Relaxed point defects in BaMg5As4 (P-3m1)

Each is one defect in a periodic cell, named by the atoms that it adds and removes. Nearby atoms may have rearranged, and its site needn't be the most stable one. Unless it was free, the lattice is the bulk crystal's, which may come from another functional.

One As vacancy (As27Ba7Mg35, charge +3), relaxed in r2SCAN:
69
Lattice="-8.7464 -7.5746 0 -10.933 3.7873 0 0 0 -14.4978" pbc="T T T"
As -13.156 -2.509 -12.356
As -4.332 -2.498 -12.361
As -10.914 1.224 -12.354
As -6.553 1.26 -12.316
As -10.929 -6.298 -12.244
As -17.506 -2.526 -12.222
As -8.733 -2.54 -12.211
Mg -8.748 -5.058 -11.749
Mg -13.161 -4.992 -11.55
Mg -10.995 -1.287 -11.551
Mg -2.119 -1.305 -11.563
Mg -15.293 -1.189 -11.556
Mg -6.478 -1.258 -11.541
Mg -8.758 2.456 -11.541
Mg -11.285 -6.499 -9.672
Mg -13.161 -2.489 -9.66
Mg -4.305 -2.486 -9.666
Mg -10.914 1.228 -9.657
Mg -17.132 -2.722 -9.648
Mg -8.729 -2.094 -9.634
Mg -6.539 1.264 -9.611
As -13.13 -4.984 -8.783
As -10.988 -1.273 -8.779
As -6.467 -1.258 -8.782
As -2.114 -1.27 -8.783
As -15.29 -1.183 -8.78
As -8.744 2.479 -8.778
Mg -15.278 -3.837 -7.15
Mg -13.116 -0.003 -7.187
Mg -4.403 -0.011 -7.151
Mg -11.239 -3.638 -7.103
Mg -6.265 -3.607 -7.122
Mg -8.734 0.053 -7.133
Mg -10.916 3.453 -7.101
As -10.928 -6.3 -5.817
As -8.745 -2.573 -5.845
As -17.539 -2.531 -5.835
As -13.179 -2.522 -5.657
As -4.334 -2.509 -5.659
As -10.933 1.202 -5.659
As -6.569 1.248 -5.691
Mg -13.134 -5.075 -4.858
Mg -8.757 -5.063 -4.938
Mg -15.349 -1.268 -4.869
Mg -10.931 -1.31 -4.871
Mg -6.569 -1.27 -4.872
Mg -2.167 -1.25 -4.863
Mg -8.738 2.514 -4.862
Mg -10.926 -6.296 -3.005
Mg -8.738 -2.552 -3.009
Mg -17.519 -2.524 -3.008
Mg -13.134 -2.529 -2.96
Mg -4.366 -2.521 -2.962
Mg -10.927 1.246 -2.96
Mg -6.563 1.256 -2.968
As -13.119 -5.059 -2.183
As -8.748 -5.055 -2.209
As -15.329 -1.273 -2.198
As -10.916 -1.285 -2.203
As -6.568 -1.274 -2.192
As -2.179 -1.247 -2.196
As -8.746 2.528 -2.188
Ba -10.955 -3.773 -0.058
Ba -6.531 -3.775 -0.053
Ba -13.105 -0.004 -0.054
Ba -10.929 3.755 -0.052
Ba -15.328 -3.794 -0.027
Ba -8.741 -0.022 -0.021
Ba -4.365 0.02 -0.027

One As vacancy (As27Ba7Mg35, charge +1), loosely relaxed in r2SCAN:
69
Lattice="-8.7464 -7.5746 0 -10.933 3.7873 0 0 0 -14.4978" pbc="T T T"
As -10.914 -6.302 -12.317
As -17.499 -2.518 -12.309
As -13.134 -2.53 -12.318
As -8.753 -2.535 -12.298
As -4.364 -2.511 -12.334
As -10.918 1.257 -12.319
As -6.551 1.257 -12.303
Mg -8.742 -5.051 -11.574
Mg -13.102 -5.06 -11.51
Mg -10.94 -1.276 -11.514
Mg -6.566 -1.278 -11.513
Mg -15.323 -1.249 -11.52
Mg -2.163 -1.249 -11.522
Mg -8.733 2.531 -11.513
Mg -10.801 -6.235 -9.577
Mg -8.754 -2.647 -9.568
Mg -17.602 -2.457 -9.583
Mg -13.157 -2.511 -9.621
Mg -4.339 -2.494 -9.64
Mg -10.913 1.248 -9.623
Mg -6.544 1.253 -9.6
As -13.064 -5.046 -8.801
As -10.944 -1.291 -8.792
As -6.55 -1.299 -8.801
As -15.352 -1.217 -8.799
As -2.148 -1.216 -8.804
As -8.731 2.562 -8.8
Mg -15.326 -3.784 -7.262
Mg -8.74 -0.018 -7.259
Mg -4.337 0.015 -7.278
Mg -11.158 -3.671 -7.155
Mg -6.327 -3.646 -7.166
Mg -13.122 0.014 -7.234
Mg -10.923 3.539 -7.142
As -10.913 -6.302 -5.776
As -8.743 -2.566 -5.799
As -17.524 -2.523 -5.776
As -13.16 -2.531 -5.686
As -4.343 -2.521 -5.68
As -10.937 1.224 -5.686
As -6.566 1.246 -5.733
Mg -13.137 -5.078 -4.894
Mg -8.747 -5.058 -4.919
Mg -15.328 -1.273 -4.877
Mg -10.933 -1.294 -4.889
Mg -6.559 -1.261 -4.9
Mg -2.179 -1.256 -4.875
Mg -8.732 2.509 -4.896
Mg -10.922 -6.299 -2.995
Mg -17.509 -2.525 -2.994
Mg -13.12 -2.533 -2.971
Mg -8.74 -2.543 -3
Mg -4.37 -2.53 -2.971
Mg -10.93 1.257 -2.969
Mg -6.562 1.257 -2.991
As -13.119 -5.064 -2.2
As -8.746 -5.051 -2.203
As -15.311 -1.276 -2.189
As -10.92 -1.273 -2.205
As -6.563 -1.268 -2.203
As -2.186 -1.255 -2.192
As -8.741 2.523 -2.201
Ba -15.311 -3.801 -0.008
Ba -10.923 -3.776 -0.028
Ba -6.574 -3.799 -0.021
Ba -13.09 -0.009 -0.003
Ba -8.762 0.006 -0.001
Ba -4.38 0.005 -0.003
Ba -10.92 3.777 -0.022

One As vacancy (As27Ba7Mg35, charge +2, atomic moments summing to 0.2 μB), loosely relaxed in r2SCAN:
69
Lattice="-8.7464 -7.5746 0 -10.933 3.7873 0 0 0 -14.4978" pbc="T T T"
Ba -8.738 -0.012 -14.496
As -10.919 -6.302 -12.281
As -17.503 -2.521 -12.271
As -13.14 -2.523 -12.335
As -8.745 -2.536 -12.258
As -4.354 -2.508 -12.345
As -10.915 1.246 -12.333
As -6.552 1.258 -12.313
Mg -8.744 -5.051 -11.615
Mg -13.13 -5.032 -11.533
Mg -10.968 -1.278 -11.532
Mg -6.527 -1.265 -11.531
Mg -2.149 -1.279 -11.543
Mg -15.303 -1.224 -11.542
Mg -8.741 2.497 -11.528
Mg -4.328 -2.49 -9.654
Mg -11.021 -6.358 -9.629
Mg -17.38 -2.579 -9.622
Mg -13.159 -2.505 -9.641
Mg -8.744 -2.383 -9.606
Mg -10.913 1.24 -9.638
Mg -6.542 1.26 -9.611
As -13.094 -5.022 -8.796
As -10.966 -1.282 -8.787
As -6.516 -1.278 -8.796
As -15.323 -1.203 -8.794
As -2.134 -1.243 -8.796
As -8.738 2.526 -8.791
Mg -15.311 -3.802 -7.215
Mg -13.122 0.006 -7.205
Mg -8.737 0.007 -7.206
Mg -4.36 0.007 -7.226
Mg -11.198 -3.655 -7.13
Mg -6.296 -3.626 -7.144
Mg -10.919 3.497 -7.121
As -10.92 -6.302 -5.796
As -8.745 -2.571 -5.822
As -17.529 -2.528 -5.804
As -13.17 -2.524 -5.677
As -4.339 -2.514 -5.671
As -10.935 1.211 -5.679
As -6.568 1.249 -5.722
Mg -13.138 -5.075 -4.882
Mg -8.751 -5.062 -4.927
Mg -15.338 -1.27 -4.873
Mg -10.932 -1.303 -4.881
Mg -6.563 -1.262 -4.891
Mg -2.172 -1.254 -4.869
Mg -8.735 2.508 -4.883
Mg -10.921 -6.296 -2.999
Mg -17.517 -2.526 -3.001
Mg -13.126 -2.529 -2.971
Mg -8.736 -2.55 -3.004
Mg -4.368 -2.527 -2.966
Mg -10.931 1.253 -2.971
Mg -6.562 1.257 -2.988
As -13.12 -5.06 -2.194
As -8.746 -5.053 -2.205
As -15.322 -1.279 -2.193
As -10.916 -1.278 -2.202
As -6.565 -1.269 -2.199
As -2.183 -1.25 -2.193
As -8.744 2.523 -2.195
Ba -8.753 -7.567 -0.029
Ba -15.307 -3.791 0
Ba -10.917 -3.789 -0.03
Ba -6.562 -3.795 -0.027
Ba -13.12 0 -0.014
Ba -4.368 -0.005 -0.002

One Ba vacancy (As28Ba6Mg35, charge -2), loosely relaxed in r2SCAN:
69
Lattice="-8.7464 -7.5746 0 -10.933 3.7873 0 0 0 -14.4978" pbc="T T T"
Ba -10.852 -3.882 -14.493
Ba -6.632 -3.878 -14.494
Ba -15.427 -3.789 -14.495
Ba -13.057 0.109 -14.495
As -10.959 -6.288 -12.266
As -17.457 -2.509 -12.266
As -13.114 -2.521 -12.35
As -8.735 -2.538 -12.331
As -4.352 -2.507 -12.333
As -10.929 1.23 -12.265
As -6.574 1.274 -12.332
Mg -8.735 -5.114 -11.561
Mg -6.551 -1.259 -11.56
Mg -2.121 -1.222 -11.561
Mg -8.802 2.558 -11.558
Mg -13.13 -5.043 -11.525
Mg -10.922 -1.277 -11.529
Mg -15.289 -1.248 -11.528
Mg -10.945 -6.278 -9.613
Mg -17.452 -2.503 -9.613
Mg -13.109 -2.513 -9.633
Mg -8.723 -2.537 -9.634
Mg -4.341 -2.491 -9.633
Mg -10.929 1.243 -9.612
Mg -6.577 1.281 -9.631
As -13.144 -5.022 -8.788
As -8.723 -5.04 -8.794
As -10.915 -1.296 -8.791
As -15.259 -1.225 -8.789
As -6.542 -1.249 -8.831
As -2.172 -1.24 -8.793
As -8.741 2.532 -8.79
Mg -10.926 -3.78 -7.254
Mg -6.552 -3.785 -7.254
Mg -4.376 0.007 -7.255
Mg 0.001 0 -7.252
Mg -15.301 -3.796 -7.247
Mg -13.124 0.001 -7.249
Mg -8.748 -0.009 -7.25
As -10.936 -6.32 -5.711
As -4.417 -2.562 -5.713
As -17.503 -2.546 -5.71
As -13.133 -2.539 -5.677
As -8.76 -2.493 -5.711
As -6.532 1.234 -5.713
As -10.951 1.252 -5.71
Mg -13.099 -5.068 -4.872
Mg -8.747 -5.031 -4.891
Mg -15.333 -1.296 -4.871
Mg -10.952 -1.251 -4.87
Mg -6.566 -1.275 -4.868
Mg -2.223 -1.284 -4.888
Mg -8.731 2.491 -4.889
Mg -8.754 -2.512 -2.972
Mg -4.385 -2.537 -2.973
Mg -6.546 1.256 -2.975
Mg -10.873 -6.346 -2.944
Mg -17.555 -2.567 -2.944
Mg -13.125 -2.527 -2.949
Mg -10.94 1.328 -2.944
As -13.101 -5.058 -2.169
As -8.745 -5.02 -2.236
As -15.326 -1.281 -2.168
As -6.562 -1.267 -2.153
As -2.216 -1.28 -2.234
As -10.943 -1.248 -2.171
As -8.718 2.501 -2.236
Ba -4.252 -0.017 0.001
Ba -8.805 0.093 0.001

One interstitial As atom (As29Ba7Mg35, charge +1), loosely relaxed in r2SCAN:
71
Lattice="-8.7464 -7.5746 0 -10.933 3.7873 0 0 0 -14.4978" pbc="T T T"
Ba -6.592 -3.801 -14.474
Ba -4.387 0.002 -14.495
As -13.091 -2.556 -12.408
As -4.397 -2.544 -12.353
As -10.988 1.246 -12.376
As -6.602 1.252 -12.373
As -10.956 -6.336 -12.336
As -17.485 -2.553 -12.268
As -8.752 -2.562 -12.336
Mg -13.161 -5.067 -11.584
Mg -15.212 -1.255 -11.569
Mg -10.926 -1.27 -11.583
Mg -6.575 -1.278 -11.598
Mg -2.229 -1.296 -11.563
Mg -8.816 2.434 -11.573
Mg -8.769 -5.099 -11.452
Mg -11.124 -6.434 -9.665
Mg -17.012 -2.834 -9.728
Mg -12.987 -2.584 -9.715
Mg -10.993 1.255 -9.676
Mg -6.605 1.296 -9.675
Mg -4.402 -2.59 -9.637
Mg -8.769 -2.464 -9.649
As -15.025 -1.309 -8.854
As -6.554 -1.194 -8.916
As -13.196 -5.07 -8.846
As -9.272 -4.897 -8.766
As -2.239 -1.308 -8.819
As -10.918 -1.218 -8.84
As -8.795 2.406 -8.779
As -7.06 -5.253 -7.854
Mg -13.042 -0.059 -7.361
Mg -8.758 -0.033 -7.339
Mg -11.114 3.581 -7.264
Mg -15.16 -3.869 -7.231
Mg -11.08 -3.661 -7.241
Mg -4.391 0.041 -7.243
Mg -6.571 -2.926 -7.035
As -10.942 -6.328 -5.709
As -17.538 -2.677 -5.705
As -13.136 -2.55 -5.702
As -11.047 1.235 -5.719
As -6.546 1.255 -5.707
As -4.424 -2.46 -5.645
As -8.779 -2.413 -5.641
Mg -8.778 -5 -4.951
Mg -15.342 -1.24 -4.985
Mg -8.802 2.366 -4.964
Mg -13.109 -5.076 -4.871
Mg -10.989 -1.24 -4.869
Mg -2.238 -1.243 -4.858
Mg -6.589 -1.146 -4.705
Mg -10.932 -6.309 -2.99
Mg -17.545 -2.502 -2.97
Mg -13.154 -2.529 -2.995
Mg -10.993 1.272 -2.987
Mg -6.565 1.32 -2.955
Mg -8.773 -2.489 -2.946
Mg -4.415 -2.514 -2.948
As -13.121 -5.043 -2.177
As -8.761 -5.027 -2.215
As -15.351 -1.268 -2.242
As -10.976 -1.255 -2.184
As -2.218 -1.253 -2.163
As -8.785 2.541 -2.247
As -6.587 -1.234 -2.097
Ba -8.776 -7.562 -0.003
Ba -15.317 -3.789 -0.016
Ba -10.916 -3.798 -0.009
Ba -13.157 -0.017 -0.038
Ba -8.791 -0.017 -0.018

One interstitial As atom (As29Ba7Mg35, charge +3), loosely relaxed in r2SCAN:
71
Lattice="-8.7464 -7.5746 0 -10.933 3.7873 0 0 0 -14.4978" pbc="T T T"
As -10.903 -6.327 -12.341
As -17.491 -2.518 -12.26
As -13.115 -2.523 -12.251
As -8.746 -2.515 -12.337
As -4.358 -2.496 -12.33
As -10.954 1.255 -12.342
As -6.55 1.274 -12.259
Mg -13.024 -5.088 -11.592
Mg -15.306 -1.177 -11.58
Mg -8.828 2.487 -11.603
Mg -8.804 -5.01 -11.512
Mg -6.543 -1.33 -11.509
Mg -2.171 -1.259 -11.534
Mg -10.874 -1.225 -11.51
As -15.307 -3.823 -10.362
Mg -10.974 -6.321 -9.634
Mg -4.305 -2.551 -9.624
Mg -8.734 -2.509 -9.635
Mg -10.906 1.325 -9.631
Mg -17.68 -2.377 -9.537
Mg -12.92 -2.394 -9.529
Mg -6.555 1.027 -9.517
As -8.585 2.638 -8.855
As -13.255 -4.96 -8.847
As -8.883 -4.985 -8.758
As -15.3 -1.395 -8.825
As -6.503 -1.404 -8.76
As -10.808 -1.156 -8.755
As -2.151 -1.246 -8.791
Mg -8.903 -7.461 -7.137
Mg -15.314 -3.769 -7.101
Mg -10.821 -3.673 -7.111
Mg -6.692 -3.749 -7.11
Mg -4.388 -0.164 -7.142
Mg -8.718 -0.15 -7.089
Mg -12.97 0.076 -7.139
As -10.995 -6.301 -5.737
As -4.365 -2.58 -5.737
As -17.537 -2.514 -5.729
As -13.1 -2.518 -5.733
As -6.583 1.226 -5.736
As -10.912 1.29 -5.731
As -8.749 -2.529 -5.631
Mg -13.152 -5.049 -4.891
Mg -15.312 -1.289 -4.887
Mg -2.194 -1.266 -4.87
Mg -8.746 2.532 -4.886
Mg -8.785 -5.066 -4.837
Mg -6.536 -1.285 -4.839
Mg -10.938 -1.239 -4.834
Mg -10.97 -6.303 -2.977
Mg -17.507 -2.515 -2.983
Mg -13.113 -2.519 -2.987
Mg -4.36 -2.549 -2.971
Mg -10.922 1.289 -2.97
Mg -6.567 1.257 -2.984
Mg -8.745 -2.519 -2.936
As -8.768 -5.053 -2.177
As -13.138 -5.039 -2.194
As -15.308 -1.278 -2.196
As -6.541 -1.268 -2.176
As -2.193 -1.258 -2.201
As -10.933 -1.245 -2.174
As -8.736 2.534 -2.192
Ba -15.315 -3.777 -0.052
Ba -4.35 -0.01 -0.054
Ba -10.942 3.777 -0.058
Ba -10.929 -3.77 -0.044
Ba -6.557 -3.786 -0.042
Ba -13.117 0.024 -0.049
Ba -8.754 0.003 -0.049

One interstitial As atom (As29Ba7Mg35, charge -1), loosely relaxed in r2SCAN:
71
Lattice="-8.7464 -7.5746 0 -10.933 3.7873 0 0 0 -14.4978" pbc="T T T"
Ba -15.331 -3.77 -14.476
As -11.023 -6.315 -12.423
As -13.11 -2.522 -12.357
As -8.738 -2.458 -12.408
As -4.354 -2.54 -12.383
As -6.6 1.25 -12.365
As -10.942 1.307 -12.394
As -17.551 -2.489 -12.202
Mg -13.214 -5.028 -11.56
Mg -6.516 -1.289 -11.578
Mg -10.953 -1.212 -11.568
Mg -2.188 -1.233 -11.598
Mg -8.873 -4.983 -11.541
Mg -15.28 -1.265 -11.519
Mg -8.765 2.515 -11.519
Mg -11.23 -6.345 -9.683
Mg -4.299 -2.533 -9.692
Mg -8.768 -2.247 -9.667
Mg -10.979 1.337 -9.703
Mg -13.025 -2.541 -9.616
Mg -6.626 1.187 -9.637
Mg -17.315 -2.618 -9.51
As -9.63 -4.524 -9.13
As -13.345 -5.038 -8.823
As -6.473 -1.32 -8.839
As -15.14 -1.237 -8.831
As -2.205 -1.203 -8.842
As -10.984 -1.071 -8.84
As -8.749 2.393 -8.8
As -7.957 -5.498 -7.745
Mg -6.176 -3.679 -7.335
Mg -13.08 0 -7.326
Mg -10.965 3.464 -7.293
Mg -15.3 -3.882 -7.184
Mg -8.807 -0.007 -7.219
Mg -4.399 0.077 -7.222
Mg -11.039 -3.747 -7.103
As -11.025 -6.306 -5.701
As -13.055 -2.551 -5.679
As -4.345 -2.558 -5.678
As -8.799 -2.453 -5.718
As -6.558 1.181 -5.678
As -10.969 1.283 -5.658
As -17.163 -2.716 -5.536
Mg -8.596 -5.135 -5.179
Mg -13.168 -5.076 -4.853
Mg -6.577 -1.321 -4.909
Mg -10.931 -1.241 -4.869
Mg -2.216 -1.222 -4.885
Mg -15.189 -1.285 -4.833
Mg -8.712 2.437 -4.829
Mg -10.922 -6.27 -3.029
Mg -17.411 -2.565 -2.965
Mg -8.765 -2.551 -3.045
Mg -13.091 -2.54 -2.952
Mg -4.373 -2.534 -2.966
Mg -6.562 1.222 -2.962
Mg -10.958 1.284 -2.952
As -8.705 -5.069 -2.285
As -10.93 -1.258 -2.172
As -6.572 -1.303 -2.192
As -2.2 -1.236 -2.18
As -13.138 -5.053 -2.149
As -15.262 -1.255 -2.114
As -8.75 2.492 -2.12
Ba -8.756 -7.538 -0.023
Ba -10.917 -3.78 -0.041
Ba -6.576 -3.796 -0.02
Ba -13.09 0.003 -0.019
Ba -8.763 -0.008 -0.037
Ba -4.416 -0.017 -0.044

One interstitial As atom (As29Ba7Mg35, charge -3), loosely relaxed in r2SCAN:
71
Lattice="-8.7464 -7.5746 0 -10.933 3.7873 0 0 0 -14.4978" pbc="T T T"
Ba -15.253 -3.829 -14.49
Ba -6.543 -3.78 -14.49
Ba -10.905 -3.742 -14.487
Ba -13.163 -0.029 -14.479
Ba -8.752 -0.026 -14.49
Ba -4.383 0.019 -14.494
Ba -10.926 3.777 -14.355
As -11.109 -6.183 -12.502
As -17.299 -2.451 -12.534
As -10.944 1.05 -12.51
As -13.127 -2.522 -12.268
As -8.719 -2.549 -12.283
As -4.376 -2.478 -12.286
As -6.589 1.233 -12.286
Mg -8.726 -5.08 -11.555
Mg -13.172 -5.027 -11.535
Mg -10.928 -1.313 -11.529
Mg -6.565 -1.269 -11.491
Mg -15.278 -1.233 -11.534
Mg -2.162 -1.219 -11.545
Mg -8.768 2.513 -11.547
As -19.655 -3.781 -10.826
Mg -10.807 -6.347 -9.688
Mg -17.594 -2.596 -9.656
Mg -10.93 1.405 -9.669
Mg -13.125 -2.508 -9.577
Mg -8.771 -2.47 -9.59
Mg -4.391 -2.546 -9.594
Mg -6.502 1.256 -9.586
As -13.036 -5.064 -8.814
As -15.37 -1.295 -8.811
As -6.554 -1.266 -8.771
As -10.953 -1.167 -8.805
As -8.753 -4.88 -8.65
As -2.316 -1.312 -8.668
As -8.588 2.452 -8.644
Mg -8.76 -7.562 -7.269
Mg -15.279 -3.854 -7.287
Mg -10.892 -3.763 -7.287
Mg -6.607 -3.769 -7.274
Mg -13.16 0.049 -7.286
Mg -8.712 0.029 -7.256
Mg -4.352 -0.031 -7.258
As -10.917 -6.33 -5.656
As -17.529 -2.548 -5.665
As -13.136 -2.544 -5.731
As -10.942 1.273 -5.668
As -4.396 -2.557 -5.647
As -8.754 -2.48 -5.632
As -6.523 1.233 -5.645
Mg -13.093 -5.071 -4.889
Mg -8.751 -5.029 -4.881
Mg -15.339 -1.298 -4.902
Mg -6.554 -1.276 -4.85
Mg -2.205 -1.279 -4.874
Mg -10.957 -1.249 -4.903
Mg -8.73 2.501 -4.891
Mg -4.377 -2.557 -2.957
Mg -13.137 -2.533 -3.007
Mg -8.764 -2.501 -2.955
Mg -10.938 1.284 -2.952
Mg -6.533 1.255 -2.961
Mg -10.907 -6.323 -2.943
Mg -17.521 -2.547 -2.95
As -13.094 -5.05 -2.197
As -8.744 -5.038 -2.155
As -15.32 -1.298 -2.198
As -10.979 -1.252 -2.213
As -6.548 -1.275 -2.163
As -2.197 -1.272 -2.153
As -8.731 2.503 -2.166

One interstitial As atom (As29Ba7Mg35, charge +2, atomic moments summing to 0.5 μB), relaxed in r2SCAN:
71
Lattice="-8.7464 -7.5746 0 -10.933 3.7873 0 0 0 -14.4978" pbc="T T T"
As -12.994 -2.458 -12.39
As -10.866 -6.316 -12.322
As -8.691 -2.514 -12.323
As -4.37 -2.477 -12.33
As -10.957 1.279 -12.327
As -17.432 -2.537 -12.236
As -6.546 1.336 -12.234
Mg -12.978 -5.034 -11.602
Mg -15.231 -1.168 -11.596
Mg -8.734 -5.018 -11.469
Mg -6.53 -1.263 -11.475
Mg -2.189 -1.251 -11.518
Mg -10.822 -1.212 -11.54
Mg -8.851 2.488 -11.457
As -15.221 -3.773 -10.517
Mg -10.955 -6.314 -9.599
Mg -4.363 -2.553 -9.611
Mg -8.719 -2.514 -9.613
Mg -12.929 -2.412 -9.627
Mg -11.003 1.271 -9.601
Mg -17.612 -2.525 -9.473
Mg -6.66 1.163 -9.457
As -13.24 -4.951 -8.863
As -8.817 -5.01 -8.753
As -15.268 -1.387 -8.842
As -6.53 -1.329 -8.758
As -2.226 -1.258 -8.785
As -10.845 -1.218 -8.77
As -8.866 2.49 -8.699
Mg -15.341 -3.789 -7.153
Mg -10.867 -3.676 -7.16
Mg -4.401 -0.16 -7.178
Mg -8.812 -0.032 -7.161
Mg -0.085 -0.036 -7.193
Mg -6.696 -3.743 -7.134
Mg -13.016 0.011 -7.144
As -10.98 -6.319 -5.761
As -4.393 -2.583 -5.729
As -17.513 -2.523 -5.723
As -13.107 -2.527 -5.711
As -8.764 -2.519 -5.658
As -6.576 1.243 -5.727
As -10.96 1.255 -5.668
Mg -13.138 -5.056 -4.898
Mg -8.776 -5.071 -4.885
Mg -15.311 -1.296 -4.882
Mg -6.564 -1.271 -4.867
Mg -2.216 -1.271 -4.878
Mg -8.763 2.517 -4.893
Mg -10.944 -1.259 -4.826
Mg -10.953 -6.301 -2.996
Mg -17.493 -2.519 -2.993
Mg -13.11 -2.518 -2.974
Mg -8.741 -2.523 -2.956
Mg -4.373 -2.542 -2.975
Mg -10.938 1.277 -2.96
Mg -6.559 1.268 -2.986
As -8.747 -5.058 -2.198
As -13.121 -5.04 -2.19
As -15.305 -1.269 -2.185
As -10.923 -1.252 -2.159
As -6.547 -1.26 -2.175
As -2.199 -1.245 -2.193
As -8.738 2.532 -2.19
Ba -15.294 -3.775 -0.035
Ba -10.887 -3.775 -0.043
Ba -6.541 -3.779 -0.029
Ba -13.103 0.041 -0.045
Ba -8.752 0.024 -0.021
Ba -4.352 0.012 -0.037
Ba -10.918 3.777 -0.034

One interstitial Ba atom (As28Ba8Mg35, charge +2), loosely relaxed in r2SCAN:
71
Lattice="-8.7464 -7.5746 0 -10.933 3.7873 0 0 0 -14.4978" pbc="T T T"
Ba -19.572 -3.725 -14.484
Ba -13.023 -0.029 -14.489
Ba -4.357 0.03 -14.488
As -10.836 -6.241 -12.412
As -13.034 -2.502 -12.354
As -8.648 -2.454 -12.374
As -4.313 -2.511 -12.41
As -10.82 1.283 -12.407
As -6.46 1.297 -12.417
As -17.389 -2.473 -12.345
Mg -2.109 -1.229 -11.776
Mg -13.025 -5.018 -11.616
Mg -8.64 -4.967 -11.598
Mg -15.2 -1.213 -11.574
Mg -10.842 -1.244 -11.597
Mg -6.449 -1.217 -11.601
Mg -8.635 2.561 -11.615
Mg -10.774 1.252 -9.75
Mg -6.412 1.311 -9.81
Mg -10.848 -6.182 -9.745
Mg -13.04 -2.489 -9.725
Mg -4.27 -2.475 -9.721
Mg -17.318 -2.438 -9.708
Mg -8.597 -2.388 -9.699
As -2.046 -1.201 -9.228
As -13.01 -4.948 -8.861
As -8.616 -4.834 -8.939
As -10.807 -1.23 -8.857
As -8.493 2.498 -8.944
As -15.158 -1.183 -8.794
As -6.391 -1.164 -8.816
Ba -19.485 -3.69 -7.328
Mg -15.291 -3.717 -7.254
Mg -10.813 -3.714 -7.337
Mg -12.865 -0.602 -7.264
Mg -8.617 0.004 -7.335
Mg -4.85 0.579 -7.304
Mg -6.481 -3.744 -7.235
Mg -2.634 -1.437 -6.933
As -8.71 -2.525 -5.732
As -11.113 -6.471 -5.63
As -13.043 -2.649 -5.648
As -17.306 -2.429 -5.578
As -11.14 1.169 -5.606
As -6.685 1.308 -5.635
As -4.372 -2.547 -5.537
Mg -8.721 -5.017 -4.851
Mg -6.547 -1.238 -4.862
Mg -13.17 -5.096 -4.782
Mg -15.146 -1.265 -4.785
Mg -10.878 -1.329 -4.815
Mg -8.8 2.555 -4.796
Mg -2.167 -1.288 -4.384
Mg -8.682 -2.521 -2.976
Mg -10.925 -6.286 -2.87
Mg -17.402 -2.477 -2.932
Mg -13.041 -2.532 -2.916
Mg -6.564 1.276 -2.923
Mg -4.36 -2.532 -2.828
Mg -10.906 1.216 -2.845
As -8.704 -5.045 -2.206
As -10.855 -1.288 -2.155
As -6.525 -1.247 -2.179
As -8.731 2.549 -2.167
As -13.108 -5.039 -2.137
As -15.215 -1.258 -2.109
As -2.137 -1.249 -1.92
Ba -15.259 -3.767 0
Ba -6.51 -3.762 -0.003
Ba -10.839 -3.74 -0.015
Ba -8.675 0.017 -0.019

As in place of one Ba atom (As29Ba6Mg35, charge +1), loosely relaxed in r2SCAN:
70
Lattice="-8.7464 -7.5746 0 -10.933 3.7873 0 0 0 -14.4978" pbc="T T T"
Ba -10.925 -3.867 -14.392
Ba -6.575 -3.857 -14.377
Ba -15.398 -3.765 -14.392
Ba -13.044 0.049 -14.384
Ba -4.305 0.033 -14.381
Ba -8.805 0.054 -14.377
As -10.948 -6.3 -12.273
As -17.474 -2.507 -12.27
As -13.119 -2.52 -12.285
As -8.735 -2.543 -12.289
As -4.351 -2.504 -12.292
As -10.924 1.238 -12.263
As -6.58 1.272 -12.293
Mg -13.132 -5.052 -11.489
Mg -8.743 -5.116 -11.536
Mg -10.92 -1.277 -11.479
Mg -6.553 -1.258 -11.497
Mg -15.299 -1.245 -11.483
Mg -2.115 -1.228 -11.537
Mg -8.802 2.564 -11.539
Mg -10.948 -6.291 -9.615
Mg -17.463 -2.494 -9.61
Mg -13.116 -2.515 -9.574
Mg -8.725 -2.539 -9.596
Mg -4.34 -2.492 -9.598
Mg -10.918 1.239 -9.603
Mg -6.579 1.28 -9.601
As -8.744 -5.053 -8.768
As -13.141 -5.05 -8.753
As -2.156 -1.246 -8.771
As -8.744 2.548 -8.771
As -10.905 -1.289 -8.744
As -15.287 -1.218 -8.742
As -6.543 -1.249 -8.745
Mg -19.664 -3.785 -7.393
Mg -15.324 -3.777 -7.263
Mg -10.943 -3.809 -7.286
Mg -6.587 -3.803 -7.276
Mg -13.103 -0.001 -7.264
Mg -8.743 0.032 -7.272
Mg -4.326 -0.009 -7.293
As -11.003 -6.296 -5.708
As -17.471 -2.501 -5.707
As -13.131 -2.535 -5.694
As -10.941 1.194 -5.717
As -8.707 -2.598 -5.635
As -4.323 -2.478 -5.633
As -6.654 1.277 -5.631
Mg -8.77 -5.136 -4.965
Mg -2.112 -1.231 -4.972
Mg -8.835 2.564 -4.964
Mg -13.203 -5.032 -4.915
Mg -10.92 -1.353 -4.926
Mg -6.552 -1.264 -4.908
Mg -15.26 -1.229 -4.916
Mg -11.07 -6.243 -3.055
Mg -17.396 -2.436 -3.052
Mg -10.923 1.11 -3.061
Mg -13.12 -2.524 -2.968
Mg -8.709 -2.479 -2.977
Mg -4.421 -2.524 -2.975
Mg -6.55 1.224 -2.972
As -8.774 -5.224 -2.177
As -10.904 -1.336 -2.151
As -2.014 -1.176 -2.19
As -8.919 2.624 -2.187
As -13.198 -5.035 -2.141
As -6.552 -1.259 -2.109
As -15.266 -1.213 -2.146
As -0.008 -0.008 -1.134
